Relaxed point defects in Cu2SiSe3 (P1)

Each is one defect in a periodic cell, named by the atoms that it adds and removes. Nearby atoms may have rearranged, and its site needn't be the most stable one. Unless it was free, the lattice is the bulk crystal's, which may come from another functional.

One interstitial H atom (Cu18HSe27Si9, charge +1), loosely relaxed in r2SCAN:
55
Lattice="0.0313 3.9112 -9.5318 -0.0484 11.5884 -0.0596 10.1037 5.7523 -0.0806" pbc="T T T"
Cu 3.363 13.558 -9.594
Cu 10.094 17.379 -9.578
Cu 0.043 7.798 -9.536
Cu 6.736 11.674 -9.509
Cu 3.433 17.365 -9.522
Cu 6.292 18.87 -9.442
Se 3.447 9.665 -7.268
Se 10.039 13.556 -7.251
Se 6.809 15.448 -7.303
Se 0.119 3.905 -7.187
Se 6.726 7.788 -7.15
Se 3.285 13.573 -7.225
Se 10.066 17.406 -7.203
Se 3.368 5.85 -7.094
Se 6.713 11.632 -7.142
Si 9.073 15.474 -6.566
Si 5.696 9.713 -6.515
Si 2.348 15.495 -6.521
Cu 2.214 11.57 -6.389
Cu 8.963 11.569 -6.411
Cu 5.503 13.562 -6.393
Cu 5.578 17.355 -6.441
Cu 8.964 7.748 -6.338
Cu 2.153 7.773 -6.344
Se 2.28 3.906 -4.06
Se 5.631 9.681 -4.1
Se 8.997 15.45 -4.145
Se 5.667 5.796 -3.991
Se 8.97 7.825 -3.967
Se 2.213 7.862 -3.97
Se 2.283 11.604 -4.008
Se 9.026 11.57 -4.036
Se 5.566 13.634 -4.017
Si 7.897 9.725 -3.373
Si 1.162 9.756 -3.352
Si 4.5 15.524 -3.422
Cu 7.827 13.477 -3.274
Cu 7.917 5.799 -3.223
Cu 1.175 5.854 -3.163
Cu 4.473 7.704 -3.227
Cu 4.533 11.627 -3.2
Cu 1.09 13.505 -3.233
Se 4.342 3.916 -0.975
Se 7.845 9.684 -0.968
Se 1.069 9.695 -0.931
Se 7.832 13.5 -0.884
Se 1.202 1.964 -0.782
Se 1.211 5.848 -0.772
Se 8.097 5.997 -0.831
Se 4.504 7.733 -0.845
Se 4.603 11.572 -0.813
Si 6.761 11.629 -0.176
H 7.573 4.712 -0.148
Si 3.37 5.911 -0.14
Si 0.163 11.688 -0.09

One interstitial H atom (Cu18HSe27Si9, charge -1), loosely relaxed in r2SCAN:
55
Lattice="0.0313 3.9112 -9.5318 -0.0484 11.5884 -0.0596 10.1037 5.7523 -0.0806" pbc="T T T"
Cu 6.756 7.744 -9.584
Cu 0.038 11.731 -9.556
Cu 3.391 13.563 -9.588
Cu 3.37 17.364 -9.582
Cu 0.039 7.664 -9.544
Cu 6.77 11.575 -9.537
H 8.968 15.437 -8.886
Si 9.032 15.45 -7.401
Se 3.425 9.628 -7.26
Se 6.676 15.439 -7.327
Se 0.108 3.883 -7.22
Se 6.666 7.752 -7.204
Se 10.046 13.429 -7.227
Se 3.278 13.555 -7.212
Se 10.079 17.466 -7.228
Se 3.347 5.818 -7.131
Se 6.681 11.592 -7.149
Si 5.688 9.661 -6.511
Si 2.314 15.477 -6.53
Cu 8.891 7.763 -6.37
Cu 2.204 11.529 -6.387
Cu 8.913 11.479 -6.379
Cu 5.567 5.785 -6.307
Cu 2.149 7.729 -6.295
Cu 5.486 13.511 -6.347
Se 9.04 15.441 -4.196
Se 2.28 3.899 -4.052
Se 5.622 9.651 -4.098
Se 8.939 7.795 -3.995
Se 9.005 11.54 -4.011
Se 2.268 11.554 -4.021
Se 5.598 13.631 -3.987
Se 5.702 5.768 -3.945
Se 2.202 7.843 -3.93
Si 1.058 9.734 -3.359
Si 7.891 9.685 -3.356
Si 4.508 15.508 -3.386
Cu 1.078 13.482 -3.303
Cu 7.911 13.529 -3.268
Cu 4.465 7.667 -3.21
Cu 4.518 11.616 -3.244
Cu 7.94 17.309 -3.213
Cu 1.153 5.837 -3.121
Se 7.799 9.653 -0.974
Se 1.174 1.891 -0.851
Se 4.454 3.889 -0.925
Se 1.113 9.724 -0.948
Se 4.563 11.572 -0.869
Se 7.823 13.504 -0.891
Se 7.996 5.778 -0.763
Se 4.501 7.699 -0.819
Se 1.212 5.804 -0.734
Si 6.711 11.649 -0.175
Si 0.02 11.655 -0.171
Si 3.378 5.855 -0.144
